Relaxed structures: WSi

Films of WSi were cut with (001), (100), (110) or (101) faces. Each has the bulk's composition, and bare surfaces. The in-plane lattice was held at the bulk's, and all atoms relaxed.

The (001) surface of WSi (P4/nmm), 11.2 Å film, relaxed in r2SCAN:
8
Lattice="3.1671 0 0 0 3.1671 0 0 0 22.4933" pbc="T T F"
W 1.584 0 6.613
Si 0 1.584 7.784
Si 1.584 0 9.135
W 0 1.584 10.431
W 1.584 0 12.062
Si 0 1.584 13.358
Si 1.584 0 14.709
W 0 1.584 15.88

The (001) surface of WSi (P4/nmm), 11.2 Å film, relaxed in PBEsol:
8
Lattice="3.1562 0 0 0 3.1562 0 0 0 22.4933" pbc="T T F"
W 1.578 0 6.606
Si 0 1.578 7.783
Si 1.578 0 9.14
W 0 1.578 10.425
W 1.578 0 12.069
Si 0 1.578 13.354
Si 1.578 0 14.71
W 0 1.578 15.887

The (100) surface of WSi (P4/nmm), 11.0 Å film, relaxed in r2SCAN:
14
Lattice="3.1671 0 0 0 5.5785 0 0 0 22.4658" pbc="T T F"
Si 0 2.162 6.457
W 0 4.798 6.648
Si 1.584 3.43 7.997
W 1.584 0.799 8.059
Si 0 2.095 9.649
W 0 4.726 9.651
W 1.584 0.821 11.233
Si 1.584 3.462 11.233
Si 0 2.095 12.817
W 0 4.726 12.815
W 1.584 0.799 14.406
Si 1.584 3.43 14.469
W 0 4.798 15.818
Si 0 2.162 16.009

The (100) surface of WSi (P4/nmm), 11.0 Å film, relaxed in PBEsol:
14
Lattice="3.1562 0 0 0 5.5838 0 0 0 22.4658" pbc="T T F"
Si 0 2.159 6.458
W 0 4.803 6.666
Si 1.578 3.43 8.012
W 1.578 0.802 8.077
Si 0 2.098 9.655
W 0 4.734 9.654
W 1.578 0.822 11.233
Si 1.578 3.47 11.233
Si 0 2.098 12.811
W 0 4.734 12.812
W 1.578 0.802 14.389
Si 1.578 3.43 14.454
W 0 4.803 15.799
Si 0 2.159 16.008

The (110) surface of WSi (P4/nmm), 11.2 Å film, relaxed in r2SCAN:
20
Lattice="5.5785 0 0 0 4.4789 0 0 0 21.9245" pbc="T T F"
Si 3.536 1.12 6.379
Si 2.042 3.359 6.379
W 0.741 1.12 6.59
W 4.838 3.359 6.59
Si 2.129 1.12 8.692
W 4.747 1.12 8.749
W 0.832 3.359 8.749
Si 3.449 3.359 8.692
W 0.855 1.12 10.962
Si 3.469 1.12 10.962
Si 2.109 3.359 10.962
W 4.723 3.359 10.962
Si 2.129 1.12 13.233
W 4.747 1.12 13.176
W 0.832 3.359 13.176
Si 3.449 3.359 13.233
W 0.741 1.12 15.335
W 4.838 3.359 15.335
Si 3.536 1.12 15.545
Si 2.042 3.359 15.545

The (110) surface of WSi (P4/nmm), 11.2 Å film, relaxed in PBEsol:
20
Lattice="5.5838 0 0 0 4.4635 0 0 0 21.9245" pbc="T T F"
Si 3.536 1.116 6.397
Si 2.048 3.348 6.397
W 0.74 1.116 6.606
W 4.844 3.348 6.606
Si 2.131 1.116 8.7
Si 3.453 3.348 8.7
W 4.753 1.116 8.758
W 0.831 3.348 8.758
W 0.854 1.116 10.962
Si 3.473 1.116 10.962
Si 2.111 3.348 10.962
W 4.73 3.348 10.962
Si 2.131 1.116 13.224
W 4.753 1.116 13.167
W 0.831 3.348 13.167
Si 3.453 3.348 13.224
W 0.74 1.116 15.318
W 4.844 3.348 15.318
Si 3.536 1.116 15.527
Si 2.048 3.348 15.527

The (101) surface of WSi (P4/nmm), 11.0 Å film, relaxed in r2SCAN:
16
Lattice="6.4148 0 0 0 3.1671 0 0 0 23.3014" pbc="T T F"
Si 1.896 1.584 6.616
W 6.383 0 7.319
W 4.245 1.584 7.803
Si 2.351 0 8.51
Si 0.331 1.584 9.241
W 4.808 0 9.984
W 2.588 1.584 10.563
Si 0.704 0 11.306
Si 5.142 1.584 11.995
W 3.258 0 12.738
W 1.038 1.584 13.317
Si 5.515 0 14.06
Si 3.495 1.584 14.792
W 1.601 0 15.499
W 5.878 1.584 15.982
Si 3.95 0 16.686

The (101) surface of WSi (P4/nmm), 11.0 Å film, relaxed in PBEsol:
16
Lattice="6.4141 0 0 0 3.1562 0 0 0 23.3014" pbc="T T F"
Si 1.88 1.578 6.62
W 6.363 0 7.332
W 4.231 1.578 7.811
Si 2.342 0 8.522
Si 0.322 1.578 9.249
W 4.799 0 9.988
W 2.584 1.578 10.568
Si 0.704 0 11.309
Si 5.141 1.578 11.992
W 3.261 0 12.733
W 1.046 1.578 13.314
Si 5.524 0 14.052
Si 3.503 1.578 14.78
W 1.614 0 15.491
W 5.896 1.578 15.969
Si 3.965 0 16.681
